Relaxed surfaces of ZrReN2 (Pnma)

Miller indices refer to the conventional cell with roughly a = 5.5 Å, b = 3.0 Å, c = 10.4 Å. A slab's termination, or an adsorbate's site, needn't be the most stable one. Unless it was free, the lattice is the bulk crystal's, which may come from another functional.

A (111) slab (40 N, 20 Re and 20 Zr atoms), relaxed in PBEsol:
80
Lattice="6.2268 0 0 1.4032 10.8589 0 0 0 27.5665" pbc="T T F"
Zr 1.643 9.453 7.575
N 5.846 8.283 7.831
Re 4.727 9.968 8.066
Zr 3.927 7.202 8.316
N 5.797 2.94 8.356
Re 6.964 6.686 8.433
N 6.54 10.695 8.51
N 5.372 5.53 8.598
N 3.021 10.822 8.571
N 2.403 5.469 8.758
Zr 3.994 3.871 9.156
N 1.997 8.156 9.202
Re 0.673 4.247 9.271
Zr 6.293 1.33 9.533
N 2.096 2.729 9.515
Re 2.876 0.895 9.901
Zr 6.283 8.952 10.03
Re 3.179 9.439 10.286
N 4.321 7.65 10.413
N 4.401 2.123 10.742
Re 5.574 5.969 10.801
Zr 2.374 6.54 10.757
N 3.882 4.85 11.196
N 1.48 10.221 11.232
N 0.944 4.744 11.321
N 4.751 10.293 11.351
Zr 2.488 3.113 11.71
N 6.732 7.462 11.71
Re 5.464 3.528 11.781
N 0.556 1.963 12.085
Re 1.61 0.234 12.306
Zr 4.891 0.726 12.429
Zr 4.78 8.264 12.565
Re 1.791 8.781 12.75
N 2.913 7.066 12.986
Re 4.197 5.401 13.239
N 2.941 1.557 13.329
Zr 0.965 5.946 13.324
N 2.476 4.241 13.747
N 6.292 9.559 13.738
N 5.769 4.125 13.819
N 3.355 9.666 13.828
Zr 1.052 2.42 14.242
N 5.303 6.809 14.238
Re 4.047 2.965 14.327
N 5.331 1.299 14.581
Re 1.63 10.443 14.816
Zr 3.464 0.102 15.002
Zr 3.353 7.64 15.138
Re 6.634 8.132 15.26
N 1.461 6.403 15.481
Re 2.78 4.837 15.785
N 1.512 0.904 15.856
Zr 5.757 5.252 15.857
N 1.073 3.622 16.246
N 4.896 8.932 16.215
N 1.94 9.004 16.335
N 4.362 3.516 16.371
Zr 5.871 1.826 16.81
Re 2.671 2.396 16.765
N 3.843 6.242 16.825
N 3.923 0.716 17.153
Re 6.468 9.786 17.281
Zr 3.364 10.273 17.537
Re 5.368 7.471 17.665
Zr 1.951 7.036 18.033
N 6.148 5.637 18.052
Re 1.344 4.119 18.295
N 6.247 0.209 18.364
Zr 4.25 4.494 18.411
N 5.841 2.897 18.809
N 2.872 2.835 18.969
N 6.626 8.403 18.995
Re 1.28 1.679 19.133
N 3.108 8.529 19.057
N 2.447 5.425 19.21
Zr 4.317 1.163 19.251
Re 4.921 9.257 19.501
N 2.398 0.083 19.735
Zr 1.777 9.772 19.992

A (111) slab (40 N, 20 Re and 20 Zr atoms), relaxed in PBEsol with the first 31 atoms held:
80
Lattice="6.2268 0 0 1.4032 10.8589 0 0 0 27.4319" pbc="T T F"
N 2.346 5.385 11.547
N 5.284 5.474 11.472
N 2.872 10.837 11.455
N 4.758 0.022 11.564
N 1.871 8.081 11.949
Zr 3.879 3.668 11.975
Re 0.648 4.202 12.042
N 1.944 2.552 12.354
Re 3.06 0.839 12.552
Zr 6.291 1.343 12.741
Zr 6.163 8.893 12.804
Re 3.167 9.397 12.993
N 4.283 7.684 13.191
Re 5.579 6.034 13.503
N 4.356 2.154 13.596
Zr 2.348 6.568 13.57
N 3.881 4.851 13.998
N 1.469 10.213 13.981
N 0.943 4.761 14.073
N 4.758 10.258 14.089
Zr 2.476 3.045 14.501
N 6.695 7.458 14.475
Re 5.472 3.579 14.568
N 0.541 1.928 14.88
Re 1.657 0.216 15.078
Zr 4.887 0.72 15.267
Zr 4.76 8.269 15.33
Re 1.764 8.773 15.519
N 2.88 7.061 15.716
Re 4.175 5.41 16.029
Zr 0.945 5.945 16.096
N 3.153 0.43 7.011
Zr 3.264 2.443 7.714
Zr 2.914 10.336 7.884
Re 6.185 2.225 7.978
N 7.175 8.945 8.069
Re 5.93 10.59 8.068
N 1.304 3.554 8.196
Zr 5.314 7.818 8.573
Re 2.12 7.333 8.686
N 6.767 6.129 8.844
N 3.825 6.126 8.942
N 6.175 0.586 9.088
Zr 5.347 4.496 9.364
N 3.346 8.795 9.435
Re 2.094 4.883 9.46
N 3.434 3.234 9.817
Re 4.542 1.479 10.065
Zr 1.538 1.953 10.179
Zr 1.388 9.541 10.281
Re 4.534 10.088 10.458
N 5.696 8.261 10.636
Re 6.96 6.59 11.021
Zr 3.744 7.166 10.99
N 5.785 2.81 11.125
N 2.95 1.506 16.104
N 2.468 4.247 16.469
N 3.381 9.633 16.536
N 6.311 9.621 16.465
N 5.752 4.147 16.618
Re 4.061 2.971 17.021
N 5.283 6.794 16.979
Zr 1.048 2.467 17.051
N 5.333 1.33 17.418
Re 1.754 10.513 17.503
Re 6.737 8.221 17.958
Zr 4.902 10.745 18.091
Zr 3.516 7.583 18.206
N 1.356 6.359 18.295
Re 2.78 4.752 18.516
Zr 5.737 5.137 18.629
N 1.402 0.907 18.661
N 5.127 8.817 18.848
N 2.009 8.967 18.818
N 4.327 3.476 19.116
N 1.047 3.575 19.084
Re 2.701 2.299 19.303
N 3.919 6.002 19.441
Zr 5.703 1.82 19.473
N 3.95 0.884 19.896

A (112) slab (40 N, 20 Re and 20 Zr atoms), relaxed in PBEsol:
80
Lattice="6.2268 0 0 2.8064 11.7568 0 0 0 26.5497" pbc="T T F"
N 5.99 1.182 7.715
N 7.149 4.09 7.73
N 7.155 9.503 8.332
Zr 2.747 10.957 8.298
Zr 5.229 8.277 8.544
N 3.749 6.477 8.588
N 6.725 6.565 8.56
Re 2.094 7.763 8.576
Re 4.386 1.624 8.707
Zr 1.387 2.302 8.679
N 3.465 3.453 8.735
Zr 5.349 4.784 8.687
Re 5.928 11.071 8.79
Re 2.042 5.184 8.858
N 3.346 8.994 9.618
N 4.26 11.731 9.737
N 4.795 0.013 9.906
N 5.827 2.864 9.926
Zr 7.61 9.585 10.611
Re 6.986 6.535 10.731
N 5.705 8.262 10.687
Zr 3.758 7.105 10.81
N 5.295 5.339 10.885
Re 4.541 9.993 10.933
Re 3.026 0.585 11.017
Zr 3.912 3.465 10.955
N 2.371 5.232 10.98
N 1.958 2.337 11.108
Zr 6.304 1.061 11.238
Re 6.91 3.987 11.199
N 1.881 7.79 11.929
N 2.87 10.582 12.078
N 6.16 10.623 12.19
N 4.352 1.66 12.275
Zr 6.164 8.404 12.935
Re 5.592 5.456 13.009
N 4.295 7.131 13.093
N 3.883 4.206 13.214
Zr 2.377 5.957 13.206
Re 3.173 8.844 13.246
Zr 2.447 2.345 13.344
N 7.168 4.097 13.336
Re 4.457 11.216 13.303
N 0.528 1.171 13.457
Re 5.458 2.847 13.541
Zr 7.693 11.656 13.614
N 6.698 6.643 14.275
N 7.697 9.436 14.36
N 4.76 9.477 14.472
N 2.943 0.513 14.621
Zr 4.746 7.242 15.311
Re 4.141 4.315 15.351
N 2.865 5.966 15.442
Re 8.025 7.718 15.533
N 2.452 3.071 15.569
Zr 7.138 4.838 15.594
Re 3.089 10.067 15.616
Zr 1.065 1.197 15.74
N 5.755 2.963 15.664
Re 4.064 1.768 15.818
N 5.346 0.041 15.863
Zr 6.247 10.475 15.938
N 5.224 5.439 16.623
N 6.255 8.29 16.643
N 3.37 8.329 16.812
N 4.284 11.066 16.932
Re 2.781 3.119 17.691
N 1.359 4.849 17.814
Re 6.665 6.678 17.843
Re 7.929 8.989 17.759
Zr 5.701 3.519 17.862
Zr 3.437 6 17.871
Zr 5.822 0.026 18.005
Re 2.73 0.54 17.973
N 4.326 1.738 17.99
N 1.075 1.825 17.961
N 6.702 10.556 18.217
Zr 4.883 9.103 18.252
N 3.902 4.212 18.82
N 5.06 7.121 18.835

A (101) slab (24 N, 12 Re and 12 Zr atoms), relaxed in PBEsol:
48
Lattice="2.9559 0 0 0 11.8821 0 0 0 30.2273" pbc="T T F"
Zr 0.739 5.403 7.867
N 2.217 6.949 7.873
N 2.217 3.998 8.792
N 2.217 9.912 8.945
Zr 0.739 8.126 8.989
Re 0.739 11.31 9.541
N 0.739 1.313 9.741
Re 0.739 3.278 10.034
Re 2.217 5.399 10.428
N 2.217 7.756 10.666
Re 2.217 9.793 11.058
Zr 2.217 1.14 11.491
N 0.739 11.209 11.544
N 0.739 5.542 11.829
N 0.739 2.675 12.175
Zr 0.739 7.59 12.359
Zr 2.217 4.206 12.895
N 2.217 9.192 13.106
N 2.217 0.573 13.806
N 2.217 6.543 13.855
Zr 0.739 10.669 13.922
Re 0.739 2.007 14.272
N 0.739 4.055 14.614
Re 2.217 8.284 14.965
Re 0.739 6.126 15.263
N 2.217 10.355 15.614
Re 2.217 0.521 15.955
Zr 2.217 3.741 16.305
N 0.739 1.955 16.422
N 0.739 7.867 16.372
N 0.739 5.218 17.121
Zr 0.739 10.204 17.332
Zr 2.217 6.82 17.868
N 2.217 11.735 18.052
N 2.217 8.868 18.398
Zr 0.739 1.387 18.736
N 2.217 3.201 18.683
Re 0.739 4.617 19.17
N 0.739 6.654 19.561
Re 0.739 9.011 19.799
Re 2.217 11.132 20.194
N 2.217 1.215 20.486
Re 2.217 3.1 20.687
Zr 2.217 6.284 21.238
N 0.739 4.498 21.282
N 0.739 10.412 21.435
N 0.739 7.461 22.354
Zr 2.217 9.007 22.36

A (103) slab (32 N, 16 Re and 16 Zr atoms), relaxed in PBEsol:
64
Lattice="2.9559 0 0 0 19.5312 0 0 0 26.2837" pbc="T T F"
N 2.217 6.491 7.374
N 2.217 0.895 7.745
Re 0.739 7.801 7.663
N 2.217 16.505 7.933
N 0.739 12.62 8.06
Re 2.217 18.589 8.242
Zr 2.217 14.277 8.313
Zr 2.217 10.955 8.576
Zr 0.739 5.311 8.715
N 2.217 3.657 8.79
Zr 0.739 1.901 8.861
N 0.739 9.329 8.97
Re 0.739 16.772 9.422
N 0.739 18.849 9.645
Re 2.217 8.099 9.794
N 0.739 14.662 9.883
N 2.217 5.953 10.343
Re 0.739 12.561 10.251
N 2.217 1.758 10.699
Re 2.217 3.827 10.856
N 2.217 11.254 10.958
Zr 2.217 18.629 11.387
Zr 2.217 15.273 11.523
N 0.739 16.98 11.551
Zr 0.739 6.455 11.97
N 2.217 8.124 12.032
Zr 0.739 9.815 12.029
Re 0.739 2.116 12.146
N 0.739 4.185 12.354
Re 2.217 12.663 12.458
N 0.739 0.118 12.633
N 0.739 14.016 12.674
N 2.217 15.82 13.61
N 2.217 10.187 13.651
Re 0.739 17.172 13.825
N 2.217 6.119 13.93
Re 2.217 8.188 14.137
Zr 2.217 0.489 14.255
N 0.739 2.181 14.251
Zr 2.217 3.85 14.314
N 2.217 12.855 14.733
Zr 0.739 14.562 14.761
Zr 0.739 11.207 14.897
N 0.739 18.581 15.326
Re 0.739 6.478 15.427
N 0.739 8.546 15.584
N 0.739 4.352 15.941
Re 2.217 17.275 16.033
N 2.217 15.174 16.401
Re 0.739 2.205 16.49
N 2.217 10.987 16.638
Re 2.217 13.064 16.862
N 2.217 0.975 17.313
Zr 2.217 8.404 17.423
N 0.739 6.647 17.494
Zr 2.217 4.993 17.569
Zr 0.739 18.881 17.708
Re 0.739 11.247 18.042
Zr 0.739 15.559 17.971
N 2.217 17.215 18.224
N 0.739 13.33 18.351
N 0.739 9.409 18.538
Re 2.217 2.503 18.621
N 0.739 3.813 18.91

A (010) slab (32 N, 16 Re and 16 Zr atoms), relaxed in PBEsol:
64
Lattice="5.4805 0 0 0 10.5427 0 0 0 25.3456" pbc="T T F"
Zr 2.899 6.725 7.234
Zr 0.159 9.089 7.234
N 4.28 5.293 7.347
N 1.54 10.521 7.347
N 4.352 2.584 7.615
N 1.612 2.687 7.615
Re 2.942 1.292 7.807
Re 0.202 3.979 7.807
N 1.538 5.619 8.224
N 4.278 10.195 8.224
Zr 0.218 1.338 8.794
Zr 2.958 3.934 8.794
N 3.589 7.695 8.936
N 0.849 8.119 8.936
Re 5.223 6.345 9.033
Re 2.483 9.469 9.033
Zr 2.17 6.775 10.294
Zr 4.91 9.039 10.294
N 1.23 0.007 10.397
N 3.97 5.265 10.397
Re 3.068 1.073 10.546
N 4.665 2.425 10.55
N 1.924 2.847 10.55
Re 0.327 4.198 10.546
N 4.184 0.011 11.914
Zr 0.588 1.593 11.943
Zr 3.328 3.678 11.943
N 1.443 5.26 11.914
Re 5.089 6.315 11.853
N 3.548 7.784 11.884
N 0.807 8.03 11.884
Re 2.349 9.499 11.853
N 4.037 5.282 13.431
Zr 2.152 6.864 13.403
Zr 4.893 8.95 13.403
N 1.297 10.532 13.431
Re 3.132 1.044 13.493
N 4.673 2.513 13.461
N 1.933 2.759 13.461
Re 0.392 4.227 13.493
Re 5.153 6.345 14.8
N 3.556 7.696 14.796
N 0.816 8.118 14.796
Re 2.413 9.469 14.8
N 1.51 5.278 14.948
N 4.25 10.536 14.948
Zr 0.571 1.504 15.052
Zr 3.311 3.767 15.052
Re 2.997 1.074 16.312
Re 0.257 4.198 16.312
N 4.632 2.424 16.409
N 1.892 2.847 16.409
Zr 2.523 6.609 16.552
Zr 5.263 9.205 16.552
N 1.202 0.347 17.121
N 3.942 4.924 17.121
Re 5.279 6.564 17.539
Re 2.539 9.25 17.539
N 3.868 7.855 17.731
N 1.128 7.959 17.731
N 3.941 0.022 17.999
N 1.2 5.249 17.999
Zr 5.322 1.453 18.112
Zr 2.581 3.818 18.112

A (110) slab (32 N, 16 Re and 16 Zr atoms), relaxed in PBEsol:
64
Lattice="6.2268 0 0 0 10.5427 0 0 0 25.8536" pbc="T T F"
Zr 0.126 9.008 7.694
Re 3.219 9.389 7.89
N 4.424 7.813 8.13
N 1.646 10.508 8.142
N 4.926 10.516 8.374
N 2.007 2.522 8.612
Zr 2.467 6.888 8.875
Re 5.509 6.406 9.108
Re 3.124 1.034 9.184
Zr 0.219 1.393 9.163
N 0.553 8.039 9.524
N 3.893 5.298 9.591
N 0.926 5.314 9.698
N 4.532 2.507 9.787
Zr 4.824 8.995 10.137
Zr 2.427 3.727 10.189
Re 1.739 9.551 10.292
Re 5.43 4.221 10.456
N 2.911 7.827 10.795
N 0.078 0.017 10.967
N 3.368 0.07 11.053
N 0.589 2.721 11.114
Zr 0.946 6.841 11.388
Re 4.15 6.282 11.503
Re 1.675 1.113 11.829
Zr 4.904 1.648 11.802
N 5.308 7.965 12.116
N 2.433 5.323 12.236
N 5.735 5.197 12.318
N 2.958 2.624 12.41
Zr 3.361 8.951 12.745
Re 0.415 9.507 12.794
Zr 1.068 3.679 13.109
Re 4.014 4.235 13.06
N 1.471 7.896 13.444
N 4.921 10.468 13.536
N 1.996 0.051 13.618
N 5.348 2.694 13.738
Re 2.755 6.385 14.025
Zr 5.752 6.919 14.052
Re 0.279 1.011 14.35
Zr 3.483 1.57 14.465
N 3.84 7.992 14.74
N 1.061 5.341 14.801
N 4.351 5.288 14.886
N 1.518 2.556 15.058
Re 5.226 9.493 15.398
Re 2.69 4.28 15.562
Zr 5.832 3.724 15.717
Zr 2.002 8.998 15.665
N 6.124 7.779 16.066
N 3.503 0.042 16.155
N 0.536 0.027 16.263
N 3.876 2.767 16.33
Re 5.147 1.134 16.746
Re 1.305 6.306 16.67
Zr 4.21 6.664 16.691
Zr 1.962 1.616 16.979
N 2.422 7.793 17.241
N 5.73 5.245 17.48
N 0.005 2.542 17.724
N 2.783 5.237 17.712
Re 1.21 4.117 17.964
Zr 4.303 3.736 18.159

A (101) slab (96 N, 48 Re and 48 Zr atoms), relaxed in PBEsol:
192
Lattice="11.8821 0 0 0 11.8236 0 0 0 30.2273" pbc="T T F"
N 3.875 0.679 7.058
Zr 5.116 2.18 7.777
Zr 5.106 10.983 7.789
N 6.739 0.717 8.193
N 6.829 3.62 8.242
N 6.905 6.664 8.331
N 6.836 9.659 8.274
Zr 2.235 0.663 8.422
Zr 1.902 3.838 8.444
N 10.024 0.74 8.907
N 9.991 3.677 8.903
N 4.041 3.77 8.86
N 4.029 6.66 8.924
N 10.008 6.661 8.943
N 4.052 9.545 8.926
Zr 8.2 2.199 9.03
Zr 8.148 5.167 8.988
Zr 8.169 8.134 9.011
N 10.054 9.628 8.953
Zr 8.205 11.098 9.039
Re 11.418 2.21 9.406
Re 11.37 5.182 9.469
Re 11.434 8.113 9.539
Re 11.435 11.094 9.481
N 1.581 2.259 9.828
N 1.531 5.175 9.909
N 1.533 8.113 9.937
N 1.569 11.083 9.872
Re 5.823 3.722 9.996
Re 5.769 6.666 9.951
Re 5.823 0.727 10.065
Re 5.823 9.574 10.062
Re 3.625 2.317 10.338
Re 3.628 5.265 10.342
Re 3.582 8.112 10.287
Re 3.612 10.958 10.36
N 7.876 0.735 10.688
N 7.843 3.699 10.701
N 7.876 6.653 10.745
N 7.875 9.606 10.711
Re 9.919 0.738 11.035
Re 9.888 3.685 11.023
Re 9.908 9.615 11.048
Re 9.887 6.656 11.052
Zr 1.267 0.76 11.517
N 11.323 2.229 11.487
N 5.376 2.253 11.47
Zr 1.25 3.692 11.549
N 5.396 5.222 11.459
N 11.3 5.171 11.524
Zr 1.24 6.642 11.531
N 5.36 8.079 11.48
N 11.313 8.124 11.547
Zr 1.242 9.609 11.508
N 5.377 11.064 11.505
N 11.334 11.089 11.523
N 2.74 2.21 12.328
N 2.761 5.167 12.31
N 2.737 8.128 12.32
N 2.724 11.113 12.322
Zr 7.598 2.211 12.37
Zr 7.598 5.176 12.379
Zr 7.602 8.131 12.378
Zr 7.601 11.086 12.372
Zr 4.283 9.602 12.944
Zr 4.291 0.736 12.953
Zr 4.298 3.696 12.954
Zr 4.297 6.655 12.962
N 9.181 0.737 13.067
N 9.166 3.694 13.065
N 9.162 6.654 13.083
N 9.167 9.606 13.082
N 0.6 0.744 13.794
N 6.494 0.745 13.812
N 0.6 3.699 13.806
N 6.494 3.698 13.814
N 0.607 6.649 13.799
N 6.501 6.65 13.827
N 0.602 9.601 13.803
N 6.494 9.603 13.823
Zr 10.664 2.217 13.856
Zr 10.666 5.176 13.861
Zr 10.67 8.131 13.877
Zr 10.671 11.08 13.864
Re 2.036 2.215 14.315
Re 2.037 5.178 14.326
Re 2.031 8.122 14.329
Re 2.029 11.083 14.309
N 4.07 2.218 14.672
N 4.072 5.171 14.681
N 4.069 8.131 14.677
N 4.069 11.082 14.664
Re 8.31 0.741 14.94
Re 8.305 3.694 14.944
Re 8.303 6.647 14.956
Re 8.303 9.608 14.954
Re 6.107 2.22 15.272
Re 6.105 5.174 15.283
Re 6.1 8.127 15.287
Re 6.106 11.084 15.273
N 10.338 3.697 15.546
N 10.341 0.737 15.55
N 10.34 6.65 15.555
N 10.341 9.609 15.563
Re 0.496 0.746 15.899
Re 0.49 3.69 15.901
Re 0.492 6.653 15.912
Re 0.499 9.608 15.918
Zr 3.74 0.737 16.351
N 1.921 2.219 16.429
N 7.909 2.217 16.4
Zr 3.744 3.692 16.366
N 1.928 5.169 16.422
N 7.916 5.17 16.414
Zr 3.746 6.65 16.372
N 1.928 8.124 16.433
N 7.916 8.123 16.416
Zr 3.739 9.612 16.363
N 1.926 11.09 16.425
N 7.916 11.088 16.404
N 5.247 2.214 17.144
N 5.243 11.085 17.145
N 5.243 5.173 17.162
N 5.229 8.131 17.16
Zr 10.113 2.213 17.265
Zr 10.112 5.172 17.273
Zr 10.118 8.131 17.274
Zr 10.127 11.089 17.283
Zr 6.808 0.737 17.849
Zr 6.811 3.692 17.848
N 11.673 0.74 17.907
N 11.649 3.701 17.917
Zr 6.812 6.657 17.858
N 11.67 6.657 17.899
Zr 6.808 9.605 17.855
N 11.686 9.578 17.905
N 3.097 0.744 18.68
N 9.05 0.789 18.748
Zr 1.288 2.226 18.696
N 3.11 3.697 18.704
Zr 1.278 5.175 18.678
N 3.086 6.639 18.74
Zr 1.261 8.108 18.711
N 3.076 9.603 18.704
N 9.033 9.628 18.723
Zr 1.285 11.082 18.72
N 9.014 3.646 18.768
N 9.034 6.615 18.757
Re 4.523 2.211 19.175
Re 4.522 5.183 19.204
Re 4.49 8.13 19.192
Re 4.502 11.077 19.179
N 6.534 2.214 19.482
N 6.567 5.169 19.526
N 6.534 8.132 19.54
N 6.535 11.085 19.516
Re 10.828 0.755 19.941
Re 10.782 3.603 19.885
Re 10.785 6.551 19.889
Re 10.798 9.733 19.867
Re 8.587 5.145 20.231
Re 8.587 8.14 20.162
Re 8.587 11.117 20.166
N 0.995 0.755 20.291
Re 8.641 2.202 20.276
N 0.997 3.693 20.318
N 0.947 6.609 20.399
N 0.959 9.608 20.356
Re 2.976 0.754 20.689
Re 2.975 9.597 20.746
Re 3.04 3.685 20.758
Re 2.992 6.658 20.821
Zr 6.241 0.733 21.216
Zr 6.262 3.701 21.239
Zr 6.209 6.669 21.198
Zr 6.205 9.593 21.188
N 4.402 2.207 21.284
N 10.381 2.208 21.304
N 4.419 5.19 21.324
N 4.386 8.128 21.321
N 4.356 11.063 21.275
N 10.358 11.146 21.301
N 10.369 5.098 21.368
Zr 0.626 5.03 21.783
Zr 0.292 8.205 21.806
N 7.505 2.204 21.896
N 7.581 5.248 21.986
N 7.671 8.15 22.034
N 7.574 11.033 21.953
Zr 9.303 9.708 22.438
Zr 9.294 6.688 22.45
N 10.535 8.188 23.169
